Relaxed point defects in BaPSe3 (P21/c)

Each is one defect in a periodic cell, named by the atoms that it adds and removes. Nearby atoms may have rearranged, and its site needn't be the most stable one. Unless it was free, the lattice is the bulk crystal's, which may come from another functional.

P in place of one Ba atom (Ba11P13Se36, charge +2, atomic moments summing to 0.6 μB), loosely relaxed in r2SCAN:
60
Lattice="7.0923 8.0463 0.0072 7.2548 0 10.3894 6.9297 -8.0463 -10.375" pbc="T T T"
P 6.388 -6.272 -7.845
Ba 11.026 -3.347 -7.725
Se 7.47 -4.187 -7.579
P 10.301 0.737 -6.029
Se 12.009 2.268 -6.033
P 10.214 -7.223 -5.845
Se 11.795 -5.745 -5.493
Se 12.832 -1.66 -5.424
Se 8.264 -6.56 -5.105
Se 8.651 1.797 -5.074
Se 9.283 -2.303 -4.882
P 10.968 -0.916 -4.629
Ba 10.043 -4.802 -2.779
Se 6.56 -4.156 -2.7
Ba 7.39 -0.678 -2.625
Se 11.075 -0.057 -2.63
Ba 14.415 -0.844 -2.523
Se 18.03 -0.165 -2.483
Se 4.032 -0.075 -2.498
Ba 10.312 3.342 -2.522
Se 13.403 -4.302 -2.437
P 6.813 3.092 -0.629
P 13.84 3.148 -0.64
P 13.889 -5.021 -0.47
Se 8.423 1.643 -0.353
Se 15.434 1.666 -0.392
Se 9.303 -2.441 -0.303
Se 9.277 5.671 -0.286
Se 16.372 -2.51 -0.09
Se 4.953 2.339 0.249
Se 5.842 -1.627 0.315
Se 11.991 2.402 0.256
Se 5.799 6.325 0.323
P 7.408 -3.12 0.565
Se 12.94 -1.73 0.588
P 7.418 4.891 0.564
P 14.494 -3.229 0.719
Se 12.143 -5.768 0.77
Se 17.182 -0.082 2.409
Se 3.246 0.124 2.485
Se 10.21 0.23 2.566
Ba 6.844 0.73 2.621
Ba 13.894 0.867 2.627
Se 7.582 4.157 2.618
Se 14.607 4.249 2.644
Ba 10.937 4.798 2.596
Ba 10.759 -3.091 2.699
P 10.381 0.948 4.62
Se 11.967 2.433 4.838
Se 12.921 -1.545 4.937
Se 12.869 6.393 5.007
Se 8.514 1.663 5.508
Se 9.416 5.625 5.602
Se 9.489 -2.305 5.668
P 10.98 7.125 5.842
P 11.076 -0.803 5.855
Se 13.919 3.781 7.693
Ba 7.475 -0.732 7.827
Ba 10.543 3.26 7.81
Se 8.542 1.592 10.107

P in place of one Ba atom (Ba11P13Se36, charge -2, atomic moments summing to 0.6 μB), loosely relaxed in r2SCAN:
60
Lattice="7.0923 8.0463 0.0072 7.2548 0 10.3894 6.9297 -8.0463 -10.375" pbc="T T T"
Se 12.9 -1.164 -9.331
Se 7.382 -3.73 -7.8
Ba 10.693 -3.209 -7.798
P 13.808 -0.338 -7.516
Se 12.997 -1.58 -5.862
P 10.319 -7.149 -5.803
P 10.078 0.834 -5.777
Se 11.858 -5.599 -5.61
Se 11.698 2.273 -5.59
Se 8.455 -6.45 -4.921
Se 8.213 1.607 -4.886
Se 9.25 -2.459 -4.798
P 10.791 -0.886 -4.53
Se 6.501 -4.229 -2.683
Se 13.688 -4.093 -2.734
Ba 14.289 -0.709 -2.72
Ba 10.338 -4.817 -2.646
Ba 7.354 -0.873 -2.632
Se 4.009 -0.1 -2.559
Ba 10.232 3.19 -2.646
Se 10.884 -0.11 -2.46
Se 18.361 -0.073 -2.467
P 13.84 -4.833 -0.662
P 6.772 3.137 -0.628
P 13.81 3.097 -0.633
Se 8.26 1.52 -0.528
Se 15.457 -6.262 -0.387
Se 16.333 -2.273 -0.36
Se 15.391 1.601 -0.45
Se 9.28 -2.471 -0.291
Se 9.35 5.568 -0.291
Se 11.98 -5.573 0.175
Se 12.849 -1.599 0.279
Se 11.944 2.416 0.284
Se 4.878 2.471 0.266
Se 5.852 -1.704 0.378
P 7.428 -3.205 0.598
P 14.479 -3.038 0.552
P 7.495 4.82 0.649
Se 3.328 0.139 2.546
Se 10.146 0.055 2.525
Ba 6.775 0.758 2.543
Ba 11.045 -3.361 2.581
Se 17.046 0.084 2.586
Ba 13.835 0.726 2.552
Se 7.839 3.912 2.611
Se 14.73 4.089 2.639
Ba 11.009 4.867 2.644
P 10.338 0.844 4.546
Se 11.912 2.347 4.751
Se 12.882 -1.643 4.893
Se 13.042 6.44 4.994
Se 8.495 1.584 5.458
Se 9.46 -2.37 5.619
Se 9.585 5.763 5.668
P 11.042 -0.882 5.806
P 11.198 7.228 5.869
Ba 10.438 3.29 7.763
Se 13.771 4.021 7.773
Ba 7.629 -0.722 7.933

P in place of one Ba atom (Ba11P13Se36, charge -4, atomic moments summing to 0.6 μB), loosely relaxed in r2SCAN:
60
Lattice="7.0923 8.0463 0.0072 7.2548 0 10.3894 6.9297 -8.0463 -10.375" pbc="T T T"
P 13.98 -1.078 -8.452
Ba 10.716 -2.965 -8.039
Se 13.022 -1.476 -6.451
P 10.297 -7.123 -5.846
Se 11.79 -5.528 -5.716
P 10.165 0.866 -5.679
Se 11.717 2.377 -5.394
Se 8.421 -6.438 -4.967
Se 9.335 -2.403 -4.854
Se 8.238 1.56 -4.818
P 10.954 -0.899 -4.484
Ba 14.025 -0.703 -2.998
Se 13.601 -4.07 -2.809
Ba 10.285 -4.81 -2.708
Se 6.43 -4.219 -2.608
Ba 7.419 -0.901 -2.596
Se 4.05 -0.13 -2.458
Se 18.376 0.016 -2.507
Ba 10.1 3.164 -2.478
Se 10.733 -0.085 -2.397
P 13.787 -4.743 -0.716
P 13.795 3.053 -0.584
Se 16.212 -2.145 -0.547
Se 15.337 1.513 -0.529
Se 15.419 -6.148 -0.407
Se 8.201 1.403 -0.428
P 6.835 3.201 -0.43
Se 9.3 -2.541 -0.238
Se 9.356 5.542 -0.107
Se 11.941 -5.445 0.158
Se 12.752 -1.501 0.192
Se 19.642 -1.081 0.305
Se 4.862 2.507 0.347
P 14.404 -2.904 0.431
Se 5.891 -1.753 0.42
Se 11.957 2.382 0.393
P 7.448 -3.265 0.649
P 7.615 4.914 1.174
Se 14.637 -3.479 2.51
Se 3.274 0.079 2.546
Se 10.122 -0.024 2.641
Se 17.157 0.378 2.6
Ba 13.914 0.627 2.61
Ba 6.735 0.745 2.576
Ba 11.07 -3.381 2.655
Se 14.757 4.03 2.695
Ba 11.15 4.857 2.733
Se 8.229 3.594 2.845
P 10.343 0.793 4.65
Se 11.958 2.266 4.805
Se 12.888 -1.679 4.978
Se 13.061 6.483 5.035
Se 8.54 1.537 5.615
Se 9.47 -2.403 5.727
Se 9.611 5.775 5.685
P 11.054 -0.922 5.915
P 11.188 7.286 5.852
Ba 10.553 3.315 7.817
Se 13.844 3.957 7.865
Ba 7.594 -0.801 8.083

P in place of one Se atom (Ba12P13Se35, charge +1), relaxed in r2SCAN:
60
Lattice="7.0923 8.0463 0.0072 7.2548 0 10.3894 6.9297 -8.0463 -10.375" pbc="T T T"
Ba 10.895 -3.216 -7.872
Se 7.519 -3.787 -7.719
Ba 13.927 0.868 -7.719
P 10.179 0.79 -5.971
P 10.259 -7.091 -5.669
Se 11.717 2.325 -5.725
Se 11.815 -5.579 -5.511
Se 12.765 -1.618 -5.546
Se 8.276 1.48 -5.117
Se 8.372 -6.389 -4.791
Se 9.329 -2.451 -4.842
P 10.873 -0.926 -4.673
Ba 10.038 3.159 -2.934
Se 6.195 -3.89 -2.773
Ba 7.292 -0.762 -2.704
Se 13.644 -4.229 -2.638
Ba 14.294 -0.84 -2.624
Se 11 -0.147 -2.641
Ba 10.298 -4.808 -2.499
Se 3.941 -0.207 -2.536
Se 18.262 -0.027 -2.328
P 13.416 3.493 -0.726
P 13.882 -4.905 -0.585
Se 8.371 1.412 -0.474
Se 14.659 1.729 -0.485
P 6.919 3.036 -0.545
Se 9.164 -2.435 -0.331
Se 16.336 -2.318 -0.322
P 9.912 5.045 -0.143
Se 11.3 3.049 0.178
Se 12.057 -5.694 0.352
Se 12.849 -1.72 0.368
Se 5.016 2.433 0.356
Se 5.794 -1.42 0.469
Se 6.737 6.322 0.542
P 14.519 -3.118 0.618
P 7.263 -3.003 0.59
P 7.99 4.535 0.739
Se 17.23 0.055 2.378
Se 10.265 0.202 2.534
Ba 10.858 -3.263 2.559
Ba 13.835 0.644 2.578
Se 14.559 4.132 2.566
Se 3.184 0.187 2.672
Ba 6.896 0.755 2.714
Se 8.002 3.833 2.79
Ba 11.16 4.964 2.958
P 10.43 0.902 4.595
Se 12.833 -1.707 4.874
Se 12.079 2.31 4.878
Se 13 6.571 5.145
Se 9.353 -2.29 5.489
Se 8.613 1.682 5.534
P 11.016 -0.897 5.794
Se 9.564 5.756 5.77
P 11.113 7.282 6.01
Ba 10.587 3.261 7.842
Ba 7.631 -0.692 7.857
Se 13.941 3.922 7.856
Se 8.606 1.733 10.042

P in place of one Se atom (Ba12P13Se35, charge +3), loosely relaxed in r2SCAN:
60
Lattice="7.0923 8.0463 0.0072 7.2548 0 10.3894 6.9297 -8.0463 -10.375" pbc="T T T"
Ba 10.645 -3.098 -7.779
Se 7.385 -3.744 -7.75
Ba 13.638 1.059 -7.681
Se 11.593 -5.988 -6.258
P 10.017 -7.34 -5.758
P 10.199 0.901 -5.837
Se 11.712 2.469 -5.583
Se 12.756 -1.59 -5.536
Se 8.321 1.572 -4.957
Se 8.296 -6.412 -4.863
Se 9.316 -2.344 -4.805
P 10.908 -0.848 -4.61
Se 13.658 -4.266 -2.73
Se 6.622 -4.185 -2.742
Ba 10.337 3.319 -2.733
Ba 10.284 -4.689 -2.561
Ba 7.243 -0.78 -2.627
Ba 14.373 -0.815 -2.595
Se 11.081 -0.097 -2.578
Se 18.172 -0.075 -2.555
Se 3.796 -0.378 -2.468
P 13.832 -4.898 -0.656
P 13.852 3.108 -0.69
Se 8.464 1.644 -0.46
P 6.924 3.164 -0.542
Se 15.442 1.641 -0.428
Se 16.368 -2.391 -0.322
Se 9.178 -2.312 -0.27
Se 11.977 -5.643 0.234
Se 11.971 2.393 0.165
Se 12.888 -1.649 0.287
Se 5.671 -1.762 0.38
Se 5.075 2.507 0.379
P 7.343 -3.171 0.568
P 14.484 -3.107 0.558
Se 6.422 6.573 0.561
P 8.747 6.582 0.593
P 7.643 4.679 1.05
Se 2.788 -0.315 2.265
Ba 10.931 -3.204 2.536
Se 17.341 0.214 2.482
Se 10.445 0.31 2.548
Ba 7.143 0.446 2.469
Ba 13.964 0.695 2.543
Se 14.679 4.124 2.615
Ba 11.21 4.454 2.806
Se 7.735 3.85 3.001
P 10.518 0.891 4.647
Se 12.893 6.437 4.916
Se 12.845 -1.717 4.957
Se 12.198 2.226 5.066
Se 9.321 -2.313 5.427
Se 8.64 1.723 5.423
Se 9.503 5.541 5.673
P 10.988 -0.965 5.818
P 11.03 7.06 5.859
Ba 7.512 -0.496 7.609
Ba 10.572 3.199 7.873
Se 14.021 4.168 7.946
Se 8.526 1.702 10.051

P in place of one Se atom (Ba12P13Se35, charge -3), loosely relaxed in r2SCAN:
60
Lattice="7.0923 8.0463 0.0072 7.2548 0 10.3894 6.9297 -8.0463 -10.375" pbc="T T T"
Se 12.743 -1.628 -9.947
Ba 13.762 0.791 -7.81
Se 7.56 -3.903 -7.688
Ba 10.91 -3.179 -7.69
P 10.204 -7.229 -5.849
P 10.337 1.002 -5.714
Se 11.787 -5.729 -5.64
Se 11.925 2.488 -5.545
Se 12.873 -1.527 -5.437
Se 8.379 -6.456 -4.933
Se 8.501 1.751 -4.79
Se 9.403 -2.26 -4.623
P 11.035 -0.751 -4.506
Se 7.061 -3.884 -3.103
Ba 10.14 -4.794 -2.592
Se 13.607 -4.078 -2.612
Ba 7.351 -0.765 -2.589
Se 3.995 -0.1 -2.558
Se 18.231 -0.145 -2.567
Ba 14.527 -0.745 -2.514
Se 11.272 -0.005 -2.457
Ba 10.823 3.387 -2.288
P 13.653 2.974 -0.728
P 13.831 -4.858 -0.594
P 6.698 3.212 -0.642
Se 8.293 1.715 -0.487
Se 15.407 1.599 -0.362
P 9.254 5.643 -0.258
Se 9.253 -2.449 -0.244
Se 16.427 -2.436 -0.227
Se 4.826 2.446 0.25
Se 11.973 -5.585 0.304
Se 5.775 -1.79 0.307
P 7.358 -3.317 0.505
Se 13 -1.617 0.517
P 7.511 4.966 0.556
P 14.56 -3.137 0.679
Se 11.931 2.267 0.779
Ba 6.719 0.742 2.449
Se 3.058 0.062 2.485
Ba 10.814 4.755 2.522
Ba 10.929 -3.239 2.632
Se 9.941 -0.033 2.585
Se 17.379 0.214 2.638
Se 7.492 4.106 2.62
Se 14.725 4.173 2.634
Ba 14.058 0.889 2.667
P 10.234 0.814 4.566
Se 12.893 -1.497 4.836
Se 11.802 2.333 4.751
Se 12.91 6.37 4.851
Se 8.394 1.534 5.5
Se 9.472 5.666 5.612
Se 9.573 -2.49 5.72
P 11.042 -0.874 5.802
P 11.087 7.134 5.78
Se 13.652 3.911 7.691
Ba 10.398 3.207 7.751
Ba 7.558 -0.909 7.872
Se 8.451 1.651 9.96

P in place of one Se atom (Ba12P13Se35, charge +2, atomic moments summing to 0.5 μB), loosely relaxed in r2SCAN:
60
Lattice="7.0923 8.0463 0.0072 7.2548 0 10.3894 6.9297 -8.0463 -10.375" pbc="T T T"
Ba 10.824 -3.209 -7.857
Se 7.467 -3.754 -7.719
Ba 13.953 0.885 -7.708
P 10.18 0.776 -5.992
P 10.271 -7.086 -5.662
Se 11.723 2.308 -5.739
Se 12.754 -1.63 -5.557
Se 11.83 -5.575 -5.512
Se 8.272 1.474 -5.15
Se 8.386 -6.38 -4.791
Se 9.308 -2.457 -4.85
P 10.861 -0.94 -4.689
Ba 10.043 3.117 -3.041
Se 6.153 -3.886 -2.79
Ba 7.268 -0.742 -2.757
Se 10.973 -0.165 -2.652
Se 13.681 -4.26 -2.643
Ba 14.27 -0.849 -2.639
Ba 10.334 -4.787 -2.5
Se 3.907 -0.226 -2.532
Se 18.246 -0.016 -2.307
P 13.406 3.474 -0.759
P 13.897 -4.914 -0.58
P 6.99 3.036 -0.555
Se 8.384 1.372 -0.475
Se 14.644 1.725 -0.498
Se 9.08 -2.397 -0.331
Se 16.312 -2.293 -0.317
P 9.995 5.008 -0.177
Se 11.248 3.052 0.169
Se 12.073 -5.716 0.345
Se 12.803 -1.734 0.326
Se 5.094 2.496 0.387
Se 5.685 -1.441 0.467
P 14.493 -3.105 0.607
P 7.2 -3.014 0.588
Se 6.765 6.335 0.555
P 8.007 4.562 0.785
Se 17.245 0.057 2.353
Ba 10.857 -3.28 2.546
Se 10.285 0.223 2.535
Ba 13.85 0.571 2.576
Se 14.515 4.124 2.555
Se 3.218 0.175 2.679
Ba 6.903 0.741 2.739
Se 8.091 3.837 2.815
Ba 11.226 4.927 3.097
P 10.449 0.906 4.6
Se 12.804 -1.74 4.882
Se 12.128 2.271 4.934
Se 13.01 6.584 5.184
Se 9.315 -2.278 5.472
Se 8.637 1.719 5.519
P 10.991 -0.91 5.793
Se 9.561 5.769 5.785
P 11.112 7.295 6.032
Ba 7.604 -0.594 7.851
Ba 10.59 3.289 7.858
Se 14.011 3.958 7.871
Se 8.646 1.753 10.076

P in place of one Se atom (Ba12P13Se35, charge -2, atomic moments summing to 0.6 μB), relaxed in r2SCAN:
60
Lattice="7.0923 8.0463 0.0072 7.2548 0 10.3894 6.9297 -8.0463 -10.375" pbc="T T T"
Se 12.733 -1.643 -9.976
Ba 13.734 0.757 -7.827
Se 7.523 -3.928 -7.699
Ba 10.91 -3.219 -7.736
P 10.196 -7.202 -5.836
P 10.265 0.923 -5.732
Se 11.784 -5.712 -5.608
Se 11.85 2.412 -5.551
Se 12.813 -1.563 -5.404
Se 8.355 -6.448 -4.925
Se 8.425 1.676 -4.816
Se 9.367 -2.298 -4.707
P 10.967 -0.812 -4.494
Se 6.736 -4.047 -2.764
Ba 10.225 -4.804 -2.591
Se 13.637 -4.074 -2.628
Ba 7.339 -0.77 -2.552
Se 4.012 -0.096 -2.551
Se 18.2 -0.142 -2.559
Ba 14.528 -0.714 -2.487
Se 11.179 -0.067 -2.456
Ba 10.446 3.335 -2.414
P 13.867 3.026 -0.668
P 13.847 -4.868 -0.608
P 6.708 3.2 -0.619
Se 8.284 1.674 -0.432
Se 9.315 -2.404 -0.264
Se 15.607 1.619 -0.297
P 9.249 5.654 -0.272
Se 16.439 -2.434 -0.226
Se 11.968 -5.593 0.27
Se 4.839 2.423 0.257
Se 5.857 -1.737 0.393
Se 13.01 -1.619 0.487
Se 11.943 2.396 0.484
P 7.455 -3.235 0.582
P 7.513 4.972 0.556
P 14.569 -3.147 0.664
Se 10.085 0.049 2.546
Se 3.049 0.101 2.499
Ba 6.786 0.78 2.513
Ba 10.806 4.78 2.5
Ba 10.997 -3.238 2.627
Se 17.316 0.16 2.621
Ba 13.986 0.882 2.604
Se 7.509 4.141 2.63
Se 14.787 4.176 2.671
P 10.31 0.85 4.556
Se 11.865 2.379 4.736
Se 12.934 -1.531 4.882
Se 12.891 6.391 4.855
Se 8.456 1.551 5.481
Se 9.542 -2.411 5.644
Se 9.449 5.68 5.607
P 11.069 -0.857 5.806
P 11.063 7.145 5.782
Se 13.72 3.88 7.699
Ba 10.432 3.228 7.756
Ba 7.536 -0.882 7.864
Se 8.471 1.647 9.954

Se in place of one Ba atom (Ba11P12Se37, charge +2), loosely relaxed in r2SCAN:
60
Lattice="7.0923 8.0463 0.0072 7.2548 0 10.3894 6.9297 -8.0463 -10.375" pbc="T T T"
Se 12.79 -1.624 -10.045
Ba 11.168 -3.231 -7.739
Se 7.639 -4.16 -7.511
Se 6.806 -6.419 -7.312
P 10.235 0.743 -5.957
P 10.049 -7.181 -5.833
Se 11.866 2.314 -5.798
Se 11.67 -5.754 -5.567
Se 12.873 -1.502 -5.446
Se 8.58 1.78 -4.999
Se 8.13 -6.439 -4.929
Se 9.342 -2.338 -4.846
P 10.975 -0.892 -4.599
Se 6.566 -4.087 -2.656
Ba 10.118 -4.726 -2.639
Ba 7.373 -0.701 -2.6
Se 11.093 -0.086 -2.576
Se 4.056 -0.087 -2.545
Se 17.939 -0.14 -2.523
Ba 10.31 3.363 -2.489
Se 13.419 -4.375 -2.354
Ba 14.38 -0.922 -2.433
P 6.804 3.12 -0.647
P 13.829 3.181 -0.615
P 13.981 -5.175 -0.406
Se 8.406 1.652 -0.389
Se 15.42 1.682 -0.386
Se 9.276 -2.405 -0.255
Se 9.28 5.674 -0.318
Se 16.427 -2.521 -0.079
Se 4.939 2.384 0.245
Se 11.983 2.414 0.266
Se 5.823 -1.586 0.358
P 7.376 -3.093 0.621
Se 12.986 -1.863 0.642
P 7.412 4.927 0.551
P 14.581 -3.325 0.704
Se 12.357 -5.971 0.905
Se 17.184 0 2.446
Se 10.206 0.17 2.52
Se 2.596 0.303 2.517
Ba 10.88 4.826 2.543
Ba 6.91 0.797 2.575
Ba 13.877 0.861 2.588
Se 7.608 4.144 2.596
Ba 10.717 -3.187 2.678
Se 14.575 4.238 2.683
P 10.377 0.918 4.565
Se 11.94 2.435 4.75
Se 12.917 -1.57 4.896
Se 12.728 6.494 4.877
Se 8.517 1.641 5.472
Se 9.473 -2.309 5.644
Se 9.339 5.623 5.595
P 11.074 -0.819 5.82
P 10.862 7.154 5.804
Ba 10.582 3.259 7.743
Se 13.905 3.809 7.673
Ba 7.395 -0.772 7.756
Se 8.704 1.529 9.908

Se in place of one Ba atom (Ba11P12Se37, charge -2), relaxed in r2SCAN:
60
Lattice="7.0923 8.0463 0.0072 7.2548 0 10.3894 6.9297 -8.0463 -10.375" pbc="T T T"
Se 12.932 -1.596 -9.881
Ba 10.815 -3.215 -7.897
Se 5.602 -5.881 -7.25
P 10.298 -7.138 -5.815
P 10.067 0.574 -5.68
Se 11.846 -5.594 -5.632
Se 12.558 -1.843 -5.427
Se 11.92 1.88 -5.115
Se 8.484 -6.424 -4.875
Se 9.1 -2.686 -4.761
Se 8.258 1.459 -4.82
P 10.682 -1.212 -4.542
Se 13.777 -4.069 -2.753
Ba 14.249 -0.65 -2.808
Ba 10.45 -4.826 -2.616
Se 6.4 -4.216 -2.595
Ba 7.297 -0.923 -2.522
Se 10.841 -0.415 -2.505
Se 3.988 -0.089 -2.514
Se 18.413 -0.041 -2.513
Ba 10.178 3.131 -2.529
P 13.984 -4.757 -0.677
Se 16.383 -2.129 -0.558
P 13.793 3.065 -0.57
P 6.779 3.155 -0.598
Se 15.398 1.591 -0.462
Se 8.274 1.562 -0.376
Se 9.25 -2.517 -0.257
Se 9.382 5.53 -0.238
Se 12.129 -5.529 0.136
Se 12.841 -1.532 0.148
Se 4.885 2.457 0.24
P 14.563 -2.857 0.436
Se 11.958 2.329 0.37
Se 5.854 -1.744 0.504
P 7.424 -3.261 0.685
P 7.482 4.894 0.666
Se 14.823 -3.167 2.545
Se 3.236 0.124 2.549
Ba 11.09 -3.331 2.576
Se 10.113 0.039 2.572
Se 17.223 0.126 2.617
Ba 13.943 0.575 2.562
Ba 6.758 0.772 2.606
Se 14.755 3.999 2.705
Se 7.678 4.069 2.677
Ba 10.968 4.824 2.717
P 10.348 0.828 4.585
Se 11.971 2.286 4.749
Se 12.889 -1.644 4.969
Se 13.034 6.43 4.977
Se 8.528 1.615 5.502
Se 9.484 -2.417 5.681
Se 9.564 5.781 5.66
P 11.193 7.246 5.841
P 11.043 -0.901 5.859
Ba 10.488 3.343 7.741
Se 13.887 3.929 7.755
Ba 7.663 -0.707 7.961
Se 8.663 1.872 10.033

Se in place of one Ba atom (Ba11P12Se37, charge -4), loosely relaxed in r2SCAN:
60
Lattice="7.0923 8.0463 0.0072 7.2548 0 10.3894 6.9297 -8.0463 -10.375" pbc="T T T"
Se 13.201 -0.894 -9.379
Ba 11.016 -2.966 -7.86
Se 7.59 -3.645 -7.844
Se 13.977 0.477 -7.609
Se 12.897 -0.958 -5.855
P 10.348 -7.122 -5.804
Se 11.87 -5.563 -5.595
P 10.14 0.754 -5.649
Se 11.587 2.374 -5.368
Se 8.493 -6.41 -4.902
Se 9.194 -2.491 -4.866
Se 8.201 1.438 -4.805
P 10.924 -1.067 -4.484
Se 13.645 -3.981 -2.774
Ba 14.159 -0.636 -2.755
Ba 10.334 -4.766 -2.66
Se 6.432 -4.312 -2.582
Ba 7.348 -0.996 -2.605
Se 4.037 -0.09 -2.557
Se 18.4 -0.05 -2.484
Ba 10.084 3.072 -2.513
Se 10.834 -0.215 -2.4
P 13.877 -4.758 -0.723
P 6.83 3.036 -0.6
Se 16.373 -2.209 -0.459
Se 8.224 1.277 -0.475
P 13.799 3.035 -0.532
Se 15.407 1.56 -0.421
Se 9.248 5.484 -0.283
Se 9.25 -2.526 -0.225
Se 12.025 -5.501 0.134
Se 4.841 2.419 0.191
Se 12.886 -1.589 0.329
Se 11.961 2.329 0.418
P 14.564 -2.993 0.517
Se 5.813 -1.812 0.517
P 7.167 5.009 0.485
P 7.421 -3.278 0.708
Ba 6.747 0.82 2.531
Se 7.463 4.113 2.535
Ba 11.099 -3.454 2.614
Se 10.077 -0.045 2.555
Se 3.428 0.142 2.557
Se 17.173 0.241 2.617
Ba 13.954 0.642 2.631
Ba 10.707 4.849 2.643
Se 14.804 4.001 2.73
P 10.308 0.792 4.55
Se 11.876 2.316 4.667
Se 12.864 -1.695 4.915
Se 12.995 6.38 4.972
Se 8.491 1.566 5.481
Se 9.455 -2.409 5.686
Se 9.525 5.822 5.692
P 11.029 -0.916 5.832
P 11.194 7.239 5.86
Ba 10.556 3.328 7.715
Se 13.863 3.804 7.699
Ba 7.603 -0.828 7.994
Se 8.569 1.852 9.826

Se in place of one Ba atom (Ba11P12Se37, charge +1, atomic moments summing to 0.6 μB), loosely relaxed in r2SCAN:
60
Lattice="7.0923 8.0463 0.0072 7.2548 0 10.3894 6.9297 -8.0463 -10.375" pbc="T T T"
Se 12.798 -1.639 -9.948
Ba 10.984 -3.31 -7.785
Se 6.335 -6.552 -7.62
Se 7.558 -3.718 -7.583
P 10.203 0.689 -5.97
P 10.189 -7.265 -5.912
Se 11.924 2.237 -5.948
Se 11.712 -5.728 -5.532
Se 12.754 -1.708 -5.408
Se 8.198 -6.629 -5.194
Se 8.6 1.796 -5.008
Se 9.23 -2.309 -4.806
P 10.924 -0.936 -4.574
Ba 9.987 -4.859 -2.811
Se 6.536 -4.149 -2.685
Ba 14.421 -0.848 -2.581
Ba 7.349 -0.684 -2.558
Se 11.077 -0.037 -2.6
Se 4.003 -0.117 -2.485
Se 18.029 -0.138 -2.516
Ba 10.264 3.369 -2.451
Se 13.334 -4.322 -2.326
P 13.842 3.136 -0.638
P 6.815 3.152 -0.6
P 13.937 -4.975 -0.356
Se 15.413 1.628 -0.416
Se 9.316 -2.475 -0.326
Se 8.388 1.651 -0.343
Se 16.382 -2.404 -0.25
Se 9.297 5.668 -0.235
Se 4.944 2.394 0.255
Se 11.986 2.416 0.27
Se 5.868 -1.66 0.363
Se 12.933 -1.647 0.457
P 7.436 -3.153 0.581
P 7.431 4.925 0.648
P 14.552 -3.082 0.729
Se 12.191 -5.825 0.821
Se 17.112 -0.069 2.444
Se 3.281 0.067 2.45
Ba 10.846 -3.067 2.647
Se 10.177 0.237 2.578
Ba 6.782 0.758 2.628
Ba 13.853 0.841 2.595
Se 14.702 4.171 2.638
Ba 10.962 4.799 2.633
Se 7.615 4.118 2.666
P 10.361 0.929 4.639
Se 12.91 -1.548 4.941
Se 11.965 2.396 4.851
Se 12.899 6.418 5.017
Se 8.507 1.643 5.543
Se 9.45 5.597 5.609
Se 9.48 -2.336 5.651
P 10.994 7.128 5.822
P 11.055 -0.83 5.86
Se 13.912 3.866 7.728
Ba 10.551 3.252 7.819
Ba 7.459 -0.737 7.881
Se 8.606 1.65 10.152

Se in place of one Ba atom (Ba11P12Se37, charge -1, atomic moments summing to 0.6 μB), loosely relaxed in r2SCAN:
60
Lattice="7.0923 8.0463 0.0072 7.2548 0 10.3894 6.9297 -8.0463 -10.375" pbc="T T T"
Se 12.85 -1.661 -9.933
Se 7.518 -3.709 -7.756
Ba 10.877 -3.284 -7.811
P 10.26 -7.172 -5.823
P 10.221 0.67 -5.656
Se 11.835 -5.659 -5.576
Se 12.67 -1.815 -5.375
Se 11.979 1.971 -5.247
Se 8.409 -6.462 -4.935
Se 9.161 -2.506 -4.805
Se 8.388 1.535 -4.831
P 10.822 -1.127 -4.49
Ba 10.288 -4.8 -2.709
Se 13.705 -4.062 -2.693
Ba 14.371 -0.689 -2.664
Se 6.513 -4.202 -2.624
Ba 7.31 -0.835 -2.55
Se 3.999 -0.109 -2.519
Se 18.282 -0.069 -2.499
Ba 10.262 3.171 -2.537
Se 10.959 -0.361 -2.448
P 13.997 -4.83 -0.676
P 6.786 3.116 -0.605
P 13.84 3.109 -0.579
Se 8.325 1.571 -0.379
Se 15.456 1.647 -0.394
Se 9.251 -2.44 -0.278
Se 16.407 -2.278 -0.32
Se 9.335 5.548 -0.253
Se 12.041 -5.532 0.067
Se 4.906 2.391 0.254
Se 11.998 2.362 0.338
Se 5.821 -1.704 0.437
Se 12.939 -1.582 0.362
P 14.562 -3.034 0.588
P 7.446 4.874 0.646
P 7.414 -3.182 0.65
Se 3.224 0.121 2.533
Se 12.511 -5.967 2.559
Ba 10.954 -3.167 2.595
Se 17.25 0.061 2.647
Se 10.157 0.178 2.56
Ba 6.77 0.753 2.612
Ba 13.954 0.763 2.615
Se 7.639 4.074 2.669
Se 14.729 4.129 2.697
Ba 10.936 4.833 2.688
P 10.367 0.892 4.606
Se 11.977 2.361 4.814
Se 12.912 -1.594 4.921
Se 12.982 6.424 4.989
Se 8.53 1.634 5.518
Se 9.503 -2.387 5.638
Se 9.524 5.725 5.668
P 11.061 -0.866 5.836
P 11.126 7.21 5.848
Se 13.887 3.859 7.737
Ba 10.506 3.307 7.794
Ba 7.579 -0.767 7.907
Se 8.599 1.739 10.015
